Relaxed structures from a DFT study of these cases:
- bis(cyclopentadienyl)ruthenium adsorbed on a full inhibitor layer of aniline (bound by aniline → C6H6N* + ½ H2; 5.4 per nm²) on bare Cu(111)
- the reaction RuCp2 → C10H9Ru* + H* (by C-H scission; RuCp2 = bis(cyclopentadienyl)ruthenium) at a full inhibitor layer of aniline (bound by aniline → C6H6N* + ½ H2; 5.4 per nm²) on bare Cu(111)
- the reaction [C6H6N]* + RuCp2 → C5H5* + [C6H6N]Ru(C5H5) (RuCp2 = bis(cyclopentadienyl)ruthenium) at a full inhibitor layer of aniline (bound by aniline → C6H6N* + ½ H2; 5.4 per nm²) on bare Cu(111)
- bis(cyclopentadienyl)ruthenium adsorbed on a full inhibitor layer of aniline (bound by aniline → C6H6N* + ½ H2; 5.4 per nm²), less one molecule per cell, on bare Cu(111)
- the reaction RuCp2 → C10H9Ru* + H* (by C-H scission; RuCp2 = bis(cyclopentadienyl)ruthenium) at a full inhibitor layer of aniline (bound by aniline → C6H6N* + ½ H2; 5.4 per nm²), less one molecule per cell, on bare Cu(111)
- the reaction [C6H6N]* + RuCp2 → C5H5* + [C6H6N]Ru(C5H5) (RuCp2 = bis(cyclopentadienyl)ruthenium) at a full inhibitor layer of aniline (bound by aniline → C6H6N* + ½ H2; 5.4 per nm²), less one molecule per cell, on bare Cu(111)

They can include metastable forms and reference structures, such as a clean host or a free molecule. Learned potentials proposed many of the starting structures, and made any amorphous part.

A molecule (C11H11NRu), relaxed in r2SCAN+rVV10:
24
C11H11NRu
N -0.425 0.855 -1.882
C 0.803 0.464 -1.414
C 0.877 -0.928 -1.089
C 1.994 -1.431 -0.397
C 3.035 -0.598 -0.061
C 2.987 0.764 -0.422
C 1.898 1.298 -1.063
H -0.504 1.839 -2.11
H 0.184 -1.608 -1.59
H 2.039 -2.488 -0.163
H 3.901 -0.986 0.46
H 3.822 1.408 -0.167
H 1.855 2.355 -1.305
Ru -1.072 -0.08 -0.24
C -1.188 0.141 1.863
C -1.708 -1.15 1.563
C -2.793 -0.975 0.66
C -3.017 0.433 0.459
C -2.009 1.128 1.196
H -0.332 0.349 2.487
H -1.301 -2.093 1.891
H -3.359 -1.77 0.198
H -3.799 0.874 -0.139
H -1.888 2.198 1.264

A slab (C52Cu108H52N7Ru), relaxed in r2SCAN+rVV10 with the first 54 atoms held:
220
Lattice="13.0813 0 0 -6.5407 11.3288 0 0 0 30" pbc="T T F"
Cu 2.907 0 6
Cu 7.267 0 6
Cu 11.628 0 6
Cu 0.727 1.259 6
Cu 5.087 1.259 6
Cu 9.448 1.259 6
Cu -1.454 2.518 6
Cu 2.907 2.518 6
Cu 7.267 2.518 6
Cu 0.727 3.776 6
Cu 5.087 3.776 6
Cu 9.448 3.776 6
Cu -1.454 5.035 6
Cu 2.907 5.035 6
Cu 7.267 5.035 6
Cu -3.634 6.294 6
Cu 0.727 6.294 6
Cu 5.087 6.294 6
Cu -1.454 7.553 6
Cu 2.907 7.553 6
Cu 7.267 7.553 6
Cu -3.634 8.811 6
Cu 0.727 8.811 6
Cu 5.087 8.811 6
Cu -5.814 10.07 6
Cu -1.453 10.07 6
Cu 2.907 10.07 6
Cu 1.454 0 8.056
Cu 5.814 0 8.056
Cu 10.174 0 8.056
Cu -0.727 1.259 8.056
Cu 3.634 1.259 8.056
Cu 7.994 1.259 8.056
Cu 1.454 2.518 8.056
Cu 5.814 2.518 8.056
Cu 10.174 2.518 8.056
Cu -0.727 3.776 8.056
Cu 3.634 3.776 8.056
Cu 7.994 3.776 8.056
Cu -2.907 5.035 8.056
Cu 1.454 5.035 8.056
Cu 5.814 5.035 8.056
Cu -0.727 6.294 8.056
Cu 3.634 6.294 8.056
Cu 7.994 6.294 8.056
Cu -2.907 7.553 8.056
Cu 1.454 7.553 8.056
Cu 5.814 7.553 8.056
Cu -5.087 8.811 8.056
Cu -0.727 8.811 8.056
Cu 3.634 8.811 8.056
Cu -2.907 10.07 8.056
Cu 1.454 10.07 8.056
Cu 5.814 10.07 8.056
Cu 6.533 1.209 10.097
Cu 10.894 1.232 10.073
Cu 2.176 1.28 10.139
Cu 0 2.476 10.113
Cu 4.347 2.501 10.089
Cu 8.711 2.514 10.064
Cu 6.489 3.75 10.098
Cu 2.175 3.779 10.115
Cu 10.906 3.754 10.071
Cu 4.32 5.002 10.138
Cu 8.729 5.029 10.091
Cu 0.006 5.053 10.092
Cu -2.215 6.279 10.108
Cu 2.188 6.317 10.128
Cu 6.553 6.28 10.089
Cu 4.363 7.538 10.081
Cu 0.026 7.551 10.148
Cu -2.186 8.791 10.081
Cu 2.172 8.8 10.093
Cu -0.033 10.047 10.143
Cu 4.388 10.034 10.076
Cu -4.352 10.057 10.113
Cu -6.52 11.319 10.099
Cu -2.224 11.302 10.13
Cu 2.144 11.327 10.068
Cu -4.356 7.553 10.16
Cu 6.538 8.745 10.163
Cu 7.257 4.938 12.046
Cu 2.931 10.157 11.991
Cu 11.626 0.003 12.087
Cu 5.097 1.215 12.065
Cu 9.45 1.267 12.086
Cu 7.284 2.459 12.063
Cu 11.602 2.488 12.121
Cu 0.673 3.738 12.068
Cu 9.465 3.724 12.097
Cu -1.477 4.983 12.086
Cu 5.114 6.238 12.053
Cu -1.436 7.492 12.064
Cu 3.012 7.641 12.144
Cu 7.255 10.012 12.07
Cu 2.819 0.084 12.192
Cu 2.96 2.607 12.174
Cu 2.813 5.134 12.184
Cu 9.46 6.232 12.244
Cu 0.683 6.294 12.242
Cu -3.603 8.808 12.183
Cu 0.79 8.815 12.217
Cu 5.151 8.798 12.238
Cu -1.522 10.029 12.169
Cu 0.705 11.316 12.238
Cu 0.671 1.249 12.276
Cu 5.12 3.736 12.256
Cu 7.29 7.428 12.294
N 3.964 3.327 13.841
N 1.802 5.903 13.843
N 3.951 8.431 13.796
N -2.602 9.476 13.828
N 0.678 10.12 13.829
N 1.82 0.766 13.859
H 7.762 4.128 13.862
N 8.431 6.77 13.889
H 3.473 4.18 14.108
H 2.3 6.751 14.107
H -1.547 6.967 14.086
H 3.492 9.303 14.06
H 7.264 9.608 14.055
H -0.227 9.748 14.114
H -3.035 10.349 14.125
H 9.042 0.728 14.249
H 5.483 1.084 14.189
H 2.264 1.629 14.167
H 0.311 3.648 14.158
H 5.199 6.027 14.174
H -4.303 7.654 14.257
C 7.966 4.551 14.854
C 1.433 0.085 15.025
C 4.343 2.713 15.047
C 1.371 5.318 15.041
C 8.309 5.901 14.984
C -1.697 7.514 15.023
C 4.362 7.847 15.005
C -2.247 8.801 15.01
C -5.652 10.127 15.005
C 1.371 10.392 15.021
C 8.821 0.122 15.128
C 5.112 1.549 15.107
C 0.624 4.137 15.086
C 4.974 6.595 15.083
H 7.595 2.666 15.793
C 7.873 3.702 15.946
H 6.747 8.443 16.12
H 0.389 8.823 16.122
H 3.333 4.184 16.244
H -1.026 5.856 16.187
C -1.396 6.871 16.213
C 4.143 8.543 16.2
H 3.745 9.544 16.151
C 7.129 9.452 16.176
C 1.07 9.665 16.187
C 1.643 0.678 16.279
C 5.451 0.985 16.329
H 2.082 1.665 16.327
H -0.34 2.663 16.299
C 3.93 3.283 16.262
C 0.243 3.576 16.298
H 5.812 5.092 16.343
C 1.705 5.928 16.262
C 5.324 6.054 16.31
C 8.559 6.367 16.284
H 2.267 6.855 16.255
C -2.475 9.419 16.251
H -2.923 10.404 16.276
H 6.049 0.087 16.351
C 9.369 0.475 16.354
H 10.061 1.308 16.397
H -4.243 7.403 16.43
C 8.117 4.184 17.228
C 8.462 5.524 17.38
C -1.591 7.511 17.433
C 4.461 7.987 17.428
C -2.136 8.79 17.44
C 1.589 10.047 17.413
C -5.75 10.056 17.413
C 1.315 0.014 17.452
C 5.034 1.559 17.524
C 4.275 2.722 17.48
C 0.62 4.166 17.502
C 1.347 5.351 17.469
C 5.051 6.732 17.494
C 2.469 11.124 17.513
H 10.421 2.931 17.826
H 8.047 3.528 18.087
H 4.267 8.559 18.329
H 1.308 9.485 18.298
H 7.094 9.519 18.324
H 1.493 0.51 18.4
H 3.934 3.199 18.393
H 0.337 3.713 18.443
H 1.641 5.839 18.393
H 8.655 5.93 18.367
H 5.323 6.288 18.445
H -1.337 7.004 18.356
H -2.318 9.309 18.375
H 9.415 0.103 18.469
H 5.291 1.096 18.47
C 10.891 2.894 18.796
H 11.73 0.819 18.913
H 7.425 1.487 19.3
C 11.579 1.784 19.375
H -2.557 4.961 19.561
C -2.136 3.981 19.72
C 7.844 1.627 20.285
Ru 9.879 2.32 20.635
C -1.026 2.185 20.662
H 2.202 10.952 20.739
H 7.338 3.756 20.757
C -1.416 3.544 20.875
C 8.551 0.642 21.042
C 7.804 2.828 21.055
H -0.468 1.571 21.352
H -1.205 4.134 21.753
C 8.947 1.235 22.28
C 8.486 2.587 22.288
H 9.494 0.746 23.071
H 8.624 3.299 23.086

A slab (C52Cu108H52N7Ru), relaxed in r2SCAN+rVV10 with the first 54 atoms held:
220
Lattice="13.0813 0 0 -6.5407 11.3288 0 0 0 30" pbc="T T F"
Cu 2.907 0 6
Cu 7.267 0 6
Cu 11.628 0 6
Cu 0.727 1.259 6
Cu 5.087 1.259 6
Cu 9.448 1.259 6
Cu -1.454 2.518 6
Cu 2.907 2.518 6
Cu 7.267 2.518 6
Cu 0.727 3.776 6
Cu 5.087 3.776 6
Cu 9.448 3.776 6
Cu -1.454 5.035 6
Cu 2.907 5.035 6
Cu 7.267 5.035 6
Cu -3.634 6.294 6
Cu 0.727 6.294 6
Cu 5.087 6.294 6
Cu -1.454 7.553 6
Cu 2.907 7.553 6
Cu 7.267 7.553 6
Cu -3.634 8.811 6
Cu 0.727 8.811 6
Cu 5.087 8.811 6
Cu -5.814 10.07 6
Cu -1.453 10.07 6
Cu 2.907 10.07 6
Cu 1.454 0 8.056
Cu 5.814 0 8.056
Cu 10.174 0 8.056
Cu -0.727 1.259 8.056
Cu 3.634 1.259 8.056
Cu 7.994 1.259 8.056
Cu 1.454 2.518 8.056
Cu 5.814 2.518 8.056
Cu 10.174 2.518 8.056
Cu -0.727 3.776 8.056
Cu 3.634 3.776 8.056
Cu 7.994 3.776 8.056
Cu -2.907 5.035 8.056
Cu 1.454 5.035 8.056
Cu 5.814 5.035 8.056
Cu -0.727 6.294 8.056
Cu 3.634 6.294 8.056
Cu 7.994 6.294 8.056
Cu -2.907 7.553 8.056
Cu 1.454 7.553 8.056
Cu 5.814 7.553 8.056
Cu -5.087 8.811 8.056
Cu -0.727 8.811 8.056
Cu 3.634 8.811 8.056
Cu -2.907 10.07 8.056
Cu 1.454 10.07 8.056
Cu 5.814 10.07 8.056
Cu 6.533 1.206 10.092
Cu 10.889 1.226 10.074
Cu 2.172 1.276 10.135
Cu -0.005 2.47 10.109
Cu 4.344 2.497 10.083
Cu 8.711 2.509 10.066
Cu 6.487 3.743 10.093
Cu 10.903 3.748 10.071
Cu 2.173 3.775 10.111
Cu 4.318 4.997 10.132
Cu 8.728 5.023 10.091
Cu 0.002 5.052 10.092
Cu -2.22 6.273 10.104
Cu 2.186 6.313 10.126
Cu 6.551 6.274 10.086
Cu 0.025 7.547 10.143
Cu 4.36 7.534 10.082
Cu -2.188 8.784 10.076
Cu 2.173 8.796 10.092
Cu -0.035 10.043 10.136
Cu 4.385 10.029 10.078
Cu -4.355 10.053 10.112
Cu -6.526 11.314 10.097
Cu -2.229 11.298 10.123
Cu 2.144 11.324 10.069
Cu 8.721 7.548 10.157
Cu 6.534 8.739 10.16
Cu 7.254 4.932 12.038
Cu 5.11 6.234 12.047
Cu 2.926 10.156 11.999
Cu 11.619 -0.001 12.09
Cu 5.096 1.211 12.051
Cu 9.448 1.264 12.097
Cu 7.282 2.455 12.063
Cu 11.596 2.485 12.118
Cu 0.669 3.736 12.055
Cu 9.461 3.724 12.102
Cu -1.484 4.982 12.084
Cu -1.436 7.484 12.055
Cu 7.249 10.007 12.065
Cu 2.809 0.085 12.194
Cu 2.956 2.599 12.166
Cu 5.111 3.73 12.243
Cu 2.815 5.13 12.181
Cu 9.445 6.235 12.248
Cu 0.694 6.292 12.247
Cu 3.01 7.636 12.153
Cu -3.61 8.803 12.177
Cu 0.79 8.807 12.207
Cu 5.14 8.796 12.242
Cu -1.528 10.026 12.152
Cu 0.705 11.316 12.234
Cu 0.664 1.241 12.273
Cu 7.278 7.425 12.292
N 3.951 3.308 13.831
N 3.938 8.447 13.808
N -2.603 9.47 13.81
N 0.675 10.116 13.81
N 1.799 0.781 13.868
H 7.473 4.214 13.863
N 1.826 5.888 13.853
N 8.389 6.788 13.896
H -1.59 6.938 14.027
H 7.185 9.657 14.046
H 0.323 3.643 14.061
H 3.471 4.167 14.097
H 2.326 6.727 14.139
H 3.459 9.314 14.054
H -0.232 9.729 14.071
H -3.033 10.34 14.123
H 5.358 0.99 14.182
H 2.241 1.648 14.17
H 5.205 6.068 14.247
H -4.334 7.664 14.272
H 8.894 0.824 14.363
C 7.842 4.577 14.831
C 1.457 0.08 15.033
C 4.352 2.708 15.036
C 0.605 4.105 15.012
C 1.369 5.277 15.026
C 8.281 5.897 14.974
C -1.701 7.487 14.969
C 4.361 7.902 15.032
C -2.232 8.781 14.978
C -5.645 10.13 15.003
C 1.326 10.381 15.03
C 5.069 1.511 15.1
C 4.986 6.658 15.142
C 8.69 0.17 15.211
H 7.454 2.677 15.73
C 7.81 3.687 15.892
H 0.43 8.694 16.02
H -0.454 2.627 16.124
H -1.039 5.807 16.1
C -1.383 6.83 16.145
H 6.816 8.405 16.095
C 1.039 9.582 16.149
H 3.728 9.627 16.135
C 4.021 3.332 16.249
C 0.152 3.524 16.185
H 3.456 4.253 16.228
C 4.142 8.632 16.209
C -2.424 9.39 16.228
C 7.213 9.408 16.163
H 6.018 0.06 16.349
C 1.734 0.635 16.294
C 5.456 0.981 16.323
C 1.677 5.84 16.277
C 8.639 6.303 16.269
H 2.269 6.749 16.321
H -2.859 10.379 16.269
H 2.169 1.625 16.353
H 5.852 5.204 16.444
C 5.353 6.16 16.384
H -4.12 7.324 16.432
C 9.151 0.515 16.475
H 9.757 1.407 16.593
C 8.202 4.099 17.161
C 8.604 5.419 17.336
C 0.47 4.083 17.42
C 1.242 5.242 17.45
C -1.543 7.461 17.374
C 4.47 8.114 17.449
C -2.071 8.745 17.404
C 1.477 9.949 17.411
C -5.572 9.962 17.404
C 5.141 1.62 17.515
C 4.419 2.806 17.466
C 5.078 6.869 17.549
C -5.053 11.25 17.459
C 2.255 11.091 17.59
H 12.214 1.171 17.846
H 8.17 3.404 17.993
H 0.122 3.619 18.334
H 8.9 5.775 18.318
H -1.283 6.939 18.288
H 4.268 8.708 18.334
H -2.227 9.258 18.347
H 1.209 9.33 18.261
H 7.345 9.385 18.306
H 1.708 0.381 18.416
H 4.168 3.341 18.377
H 1.506 5.699 18.398
H 5.464 1.199 18.46
H 5.36 6.457 18.511
H 9.133 0.056 18.575
C 11.705 1.191 18.797
H 10.786 3.233 18.867
C 10.952 2.277 19.341
H 2.082 2.594 19.432
H 5.593 10.479 19.597
C 11.664 0.112 19.731
C 1.6 2.517 20.395
C 10.448 1.868 20.615
H 0.655 4.533 20.648
Ru -0.45 1.821 20.669
C 10.886 0.529 20.855
C 0.84 3.543 21.036
H 2.095 0.433 21.05
C 1.603 1.373 21.251
H 9.839 2.465 21.277
H 4.127 11.266 21.73
C 0.373 3.033 22.286
C 0.845 1.692 22.419
H -0.226 3.569 23.007
H 0.662 1.034 23.255

A slab (C52Cu108H52N7Ru), relaxed in r2SCAN+rVV10 with the first 54 atoms held:
220
Lattice="13.0813 0 0 -6.5407 11.3288 0 0 0 30" pbc="T T F"
Cu 2.907 0 6
Cu 7.267 0 6
Cu 11.628 0 6
Cu 0.727 1.259 6
Cu 5.087 1.259 6
Cu 9.448 1.259 6
Cu -1.454 2.518 6
Cu 2.907 2.518 6
Cu 7.267 2.518 6
Cu 0.727 3.776 6
Cu 5.087 3.776 6
Cu 9.448 3.776 6
Cu -1.454 5.035 6
Cu 2.907 5.035 6
Cu 7.267 5.035 6
Cu -3.634 6.294 6
Cu 0.727 6.294 6
Cu 5.087 6.294 6
Cu -1.454 7.553 6
Cu 2.907 7.553 6
Cu 7.267 7.553 6
Cu -3.634 8.811 6
Cu 0.727 8.811 6
Cu 5.087 8.811 6
Cu -5.814 10.07 6
Cu -1.453 10.07 6
Cu 2.907 10.07 6
Cu 1.454 0 8.056
Cu 5.814 0 8.056
Cu 10.174 0 8.056
Cu -0.727 1.259 8.056
Cu 3.634 1.259 8.056
Cu 7.994 1.259 8.056
Cu 1.454 2.518 8.056
Cu 5.814 2.518 8.056
Cu 10.174 2.518 8.056
Cu -0.727 3.776 8.056
Cu 3.634 3.776 8.056
Cu 7.994 3.776 8.056
Cu -2.907 5.035 8.056
Cu 1.454 5.035 8.056
Cu 5.814 5.035 8.056
Cu -0.727 6.294 8.056
Cu 3.634 6.294 8.056
Cu 7.994 6.294 8.056
Cu -2.907 7.553 8.056
Cu 1.454 7.553 8.056
Cu 5.814 7.553 8.056
Cu -5.087 8.811 8.056
Cu -0.727 8.811 8.056
Cu 3.634 8.811 8.056
Cu -2.907 10.07 8.056
Cu 1.454 10.07 8.056
Cu 5.814 10.07 8.056
Cu 8.692 0.013 10.042
Cu 6.502 1.233 10.068
Cu 10.902 1.237 10.079
Cu 0.007 2.478 10.074
Cu 4.342 2.49 10.1
Cu 8.711 2.521 10.068
Cu 10.904 3.732 10.086
Cu 2.198 3.768 10.116
Cu 6.496 3.761 10.09
Cu 0.011 5.022 10.098
Cu 4.334 5.008 10.124
Cu 8.73 5.036 10.096
Cu -2.221 6.272 10.116
Cu 2.192 6.319 10.115
Cu 6.557 6.294 10.08
Cu 0.015 7.53 10.134
Cu 4.365 7.555 10.082
Cu -2.186 8.796 10.103
Cu 2.146 8.799 10.088
Cu 4.381 10.045 10.054
Cu -6.509 11.327 10.058
Cu 2.17 1.272 10.202
Cu -4.351 7.568 10.167
Cu 6.546 8.768 10.157
Cu -0.05 10.031 10.154
Cu -4.358 10.07 10.157
Cu -2.24 11.28 10.194
Cu 7.255 4.959 12.048
Cu 5.118 6.26 12.048
Cu 2.888 10.175 11.957
Cu 5.116 11.312 12.035
Cu 7.259 0.017 12.087
Cu 5.101 1.18 12.091
Cu 9.448 1.273 12.086
Cu -1.386 2.471 12.094
Cu 7.273 2.469 12.061
Cu 0.753 3.641 12.055
Cu 9.436 3.751 12.099
Cu -1.467 4.978 12.072
Cu -1.45 7.47 12.062
Cu 3.022 7.671 12.136
Cu 7.251 10.06 12.116
Cu 2.993 2.591 12.217
Cu 5.143 3.737 12.215
Cu 2.872 5.147 12.166
Cu 0.687 6.204 12.198
Cu -3.582 8.84 12.207
Cu 0.766 8.848 12.22
Cu 5.146 8.813 12.218
Cu 2.725 0.118 12.314
Cu 9.409 6.242 12.266
Cu 7.26 7.486 12.262
Cu -1.433 9.995 12.339
H 6.245 10.927 13.148
Cu 0.344 1.253 13.434
N 4.084 3.302 13.842
N 1.931 5.978 13.773
N 3.923 8.675 13.766
N 8.24 6.835 13.883
N -2.589 9.276 13.926
H 3.377 9.525 13.92
H 7.062 4.36 14.027
H 2.237 6.935 13.962
H 3.648 4.182 14.112
H -1.708 6.687 14.079
N 0.708 8.712 14.102
N 2.096 0.63 14.156
H 5.192 0.827 14.207
C -1.228 2.162 14.193
H -4.398 7.689 14.219
H 1.525 11.29 14.237
H 1.184 3.462 14.303
H -2.99 10.153 14.251
H 10.419 0.44 14.412
H 2.65 1.438 14.425
C 10.564 1.511 14.4
C -1.516 3.57 14.407
H -0.774 4.357 14.416
H 5.105 6.354 14.446
H 0.307 7.822 14.38
H 7.267 9.616 14.448
C 9.542 2.493 14.649
C 10.176 3.775 14.67
H 8.492 2.31 14.8
H 9.713 4.718 14.899
C 4.473 2.694 15.044
C 7.351 4.809 14.983
C 1.76 5.4 15.034
C 7.924 6.083 15.023
C -1.852 7.186 15.044
C 4.294 8.258 15.049
C 5.022 1.41 15.117
C -2.296 8.517 15.073
C 1.376 4.071 15.186
C 0.902 9.468 15.218
C 1.381 10.787 15.197
C 4.87 7.01 15.286
C -5.514 10.096 15.376
C -4.783 11.287 15.351
H 3.623 10.071 15.991
H 6.83 3.038 16.059
C 7.211 4.046 16.133
H 2.313 7.178 16.108
C 4.271 3.379 16.25
H 3.856 4.375 16.216
H -1.263 5.447 16.155
C 2.008 6.145 16.195
C -1.616 6.469 16.21
C 4.03 9.083 16.155
C 5.326 0.837 16.341
H 8.551 1.138 16.336
Ru 10.961 2.555 16.283
C 8.272 6.582 16.286
C -2.492 9.079 16.346
C 8.189 0.128 16.38
C 1.269 3.502 16.435
H -4.359 7.559 16.353
H -2.838 10.098 16.418
H -0.84 11.155 16.368
H 0.949 2.475 16.498
H 0.241 7.912 16.535
C 0.652 8.906 16.491
C 2.161 0.492 16.586
H 2.76 1.389 16.598
C 5.099 6.586 16.583
H 6.643 8.591 16.556
C 7.211 9.506 16.577
H 5.526 5.612 16.746
C 7.536 4.57 17.377
C 8.055 5.855 17.442
C 4.243 8.641 17.449
C 5.138 1.536 17.53
C 4.605 2.817 17.471
C 1.919 5.567 17.451
C -1.832 7.046 17.457
C -2.277 8.36 17.51
C 1.579 4.229 17.58
C 1.451 10.862 17.62
C 4.776 7.38 17.676
C 0.925 9.576 17.66
C -5.484 10.054 17.794
C -4.717 11.212 17.785
H 10.712 0.187 17.965
C 10.841 1.255 18.041
H -0.027 1.467 18.047
C -0.993 1.943 18.08
H 8.741 2.058 18.09
C 9.803 2.235 18.099
C -1.267 3.341 18.159
C 10.411 3.519 18.166
H -0.549 4.139 18.191
H 9.899 4.465 18.186
H 7.378 3.983 18.274
H 2.148 6.17 18.322
H 3.995 9.292 18.28
H 4.441 3.393 18.375
H 8.319 6.301 18.396
H -1.648 6.479 18.363
H 8.204 0.068 18.536
H 5.387 1.072 18.477
H -2.455 8.847 18.463
H 1.552 3.754 18.554
H 0.72 9.089 18.608
H 2.173 0.325 18.714
H 4.953 7.018 18.683
H 7.316 9.572 18.724

A slab (C52Cu108H52N7Ru), relaxed in r2SCAN+rVV10 with the first 54 atoms held:
220
Lattice="13.0813 0 0 -6.5407 11.3288 0 0 0 30" pbc="T T F"
Cu 2.907 0 6
Cu 7.267 0 6
Cu 11.628 0 6
Cu 0.727 1.259 6
Cu 5.087 1.259 6
Cu 9.448 1.259 6
Cu -1.454 2.518 6
Cu 2.907 2.518 6
Cu 7.267 2.518 6
Cu 0.727 3.776 6
Cu 5.087 3.776 6
Cu 9.448 3.776 6
Cu -1.454 5.035 6
Cu 2.907 5.035 6
Cu 7.267 5.035 6
Cu -3.634 6.294 6
Cu 0.727 6.294 6
Cu 5.087 6.294 6
Cu -1.454 7.553 6
Cu 2.907 7.553 6
Cu 7.267 7.553 6
Cu -3.634 8.811 6
Cu 0.727 8.811 6
Cu 5.087 8.811 6
Cu -5.814 10.07 6
Cu -1.453 10.07 6
Cu 2.907 10.07 6
Cu 1.454 0 8.056
Cu 5.814 0 8.056
Cu 10.174 0 8.056
Cu -0.727 1.259 8.056
Cu 3.634 1.259 8.056
Cu 7.994 1.259 8.056
Cu 1.454 2.518 8.056
Cu 5.814 2.518 8.056
Cu 10.174 2.518 8.056
Cu -0.727 3.776 8.056
Cu 3.634 3.776 8.056
Cu 7.994 3.776 8.056
Cu -2.907 5.035 8.056
Cu 1.454 5.035 8.056
Cu 5.814 5.035 8.056
Cu -0.727 6.294 8.056
Cu 3.634 6.294 8.056
Cu 7.994 6.294 8.056
Cu -2.907 7.553 8.056
Cu 1.454 7.553 8.056
Cu 5.814 7.553 8.056
Cu -5.087 8.811 8.056
Cu -0.727 8.811 8.056
Cu 3.634 8.811 8.056
Cu -2.907 10.07 8.056
Cu 1.454 10.07 8.056
Cu 5.814 10.07 8.056
Cu 8.696 0.015 10.043
Cu 0.039 0.001 10.063
Cu 6.495 1.233 10.069
Cu 10.91 1.234 10.091
Cu 0.01 2.48 10.083
Cu 4.34 2.484 10.107
Cu 8.707 2.52 10.071
Cu 10.901 3.727 10.089
Cu 2.194 3.767 10.12
Cu 6.484 3.763 10.096
Cu 0.007 5.025 10.1
Cu 4.324 5.006 10.132
Cu 8.72 5.033 10.099
Cu -2.233 6.261 10.096
Cu 2.19 6.321 10.117
Cu 6.551 6.294 10.08
Cu 0.014 7.53 10.113
Cu 4.375 7.567 10.088
Cu -2.181 8.801 10.11
Cu 2.166 8.811 10.068
Cu -0.061 10.043 10.134
Cu -4.36 10.065 10.146
Cu 4.398 10.057 10.057
Cu 2.174 1.268 10.193
Cu -4.352 7.567 10.175
Cu 6.543 8.764 10.157
Cu -2.237 11.264 10.23
Cu 5.096 6.271 12.047
Cu -1.482 7.441 12.019
Cu 2.926 10.193 11.954
Cu 7.27 0.018 12.067
Cu 11.709 0.031 12.073
Cu 5.099 1.159 12.11
Cu 9.453 1.281 12.095
Cu -1.385 2.48 12.107
Cu 7.26 2.47 12.061
Cu 0.739 3.674 12.059
Cu 9.425 3.76 12.104
Cu -1.48 4.98 12.069
Cu 7.236 4.957 12.055
Cu 3.027 7.669 12.108
Cu 0.817 8.836 12.113
Cu 7.277 10.037 12.11
Cu 2.98 2.584 12.209
Cu 5.122 3.739 12.236
Cu 2.839 5.162 12.187
Cu 0.664 6.239 12.211
Cu -3.55 8.847 12.202
Cu 2.738 0.094 12.295
Cu 9.384 6.244 12.276
Cu 7.23 7.476 12.255
Cu 5.125 8.863 12.31
Cu -1.323 9.937 12.637
H 5.904 10.24 13.056
Cu 0.24 1.327 13.658
N 4.005 3.303 13.847
N 1.856 6.02 13.803
N 3.693 8.645 13.781
N 8.152 6.821 13.895
N 0.236 9.047 13.926
H 3.124 9.481 13.933
H 2.207 6.961 13.984
N -2.776 9.24 13.997
N 1.984 0.602 14.125
H 3.567 4.187 14.1
H 6.95 4.365 14.056
H -1.891 6.666 14.12
H 7.798 0.203 14.247
C 11.682 2.13 14.221
H 8.599 7.677 14.215
H -0.183 8.159 14.189
H 5.074 0.824 14.27
H 1.079 3.516 14.297
H -3.192 10.111 14.315
H 10.222 0.429 14.439
H 2.572 1.398 14.366
C 10.386 1.497 14.421
C -1.66 3.543 14.43
H -0.906 4.318 14.435
H 4.971 6.378 14.462
H 7.172 9.603 14.494
C 9.384 2.498 14.666
C 10.036 3.769 14.684
H 8.33 2.336 14.813
H 9.586 4.719 14.907
C 7.235 4.819 15.012
C 7.815 6.091 15.041
C 4.366 2.71 15.065
C 1.654 5.44 15.056
C -2.002 7.16 15.09
C 4.132 8.274 15.055
C -2.459 8.488 15.136
C 0.647 9.651 15.1
C 4.901 1.422 15.17
C 1.258 4.113 15.194
C 1.176 10.942 15.162
C 4.743 7.042 15.297
C -5.615 10.105 15.41
C -4.884 11.295 15.354
H 3.434 10.082 15.986
H 6.706 3.059 16.102
C 7.09 4.067 16.167
H 3.749 4.419 16.2
H -1.354 5.431 16.183
C 1.893 6.171 16.229
C -1.717 6.449 16.25
H 2.198 7.204 16.157
C 3.875 9.109 16.155
Ru 10.807 2.542 16.306
C 4.154 3.419 16.257
C 8.151 6.601 16.304
H 0.087 7.964 16.295
C 0.496 8.96 16.316
C 8.049 0.176 16.384
C 5.183 0.87 16.41
H 8.416 1.185 16.405
C 1.137 3.53 16.436
H 8.598 7.58 16.368
C -2.616 9.054 16.414
H 0.809 2.505 16.489
H -2.966 10.072 16.494
H -0.996 11.184 16.464
C 2.062 0.535 16.571
H 2.648 1.438 16.559
C 4.994 6.634 16.595
H 6.536 8.635 16.628
C 7.108 9.548 16.626
H 5.433 5.666 16.762
C 7.414 4.597 17.409
C 4.117 8.685 17.45
C 4.468 2.877 17.492
C 1.796 5.579 17.477
C 7.933 5.884 17.465
C -1.894 7.028 17.501
C 0.844 9.52 17.527
C 4.988 1.593 17.582
C 1.445 4.242 17.59
C -2.353 8.338 17.569
C 1.356 10.809 17.576
C 4.669 7.433 17.684
C -5.58 10.126 17.827
C -4.813 11.284 17.786
H 10.597 0.184 18.011
H -0.151 1.478 18.046
C 10.719 1.252 18.079
C -1.12 1.948 18.09
H 8.615 2.04 18.169
C 9.676 2.226 18.151
C -1.401 3.344 18.165
C 10.277 3.514 18.197
H -0.687 4.146 18.18
H 9.759 4.457 18.219
H 7.256 4.016 18.31
H 3.867 9.337 18.279
H 4.299 3.473 18.382
H 2.026 6.169 18.357
H 8.193 6.338 18.416
H -1.673 6.466 18.401
H 0.702 8.942 18.434
H 5.22 1.145 18.541
H -2.5 8.823 18.528
H 1.61 11.267 18.523
H 1.409 3.756 18.559
H 2.078 0.422 18.702
H 4.862 7.084 18.692
H 7.223 9.67 18.77
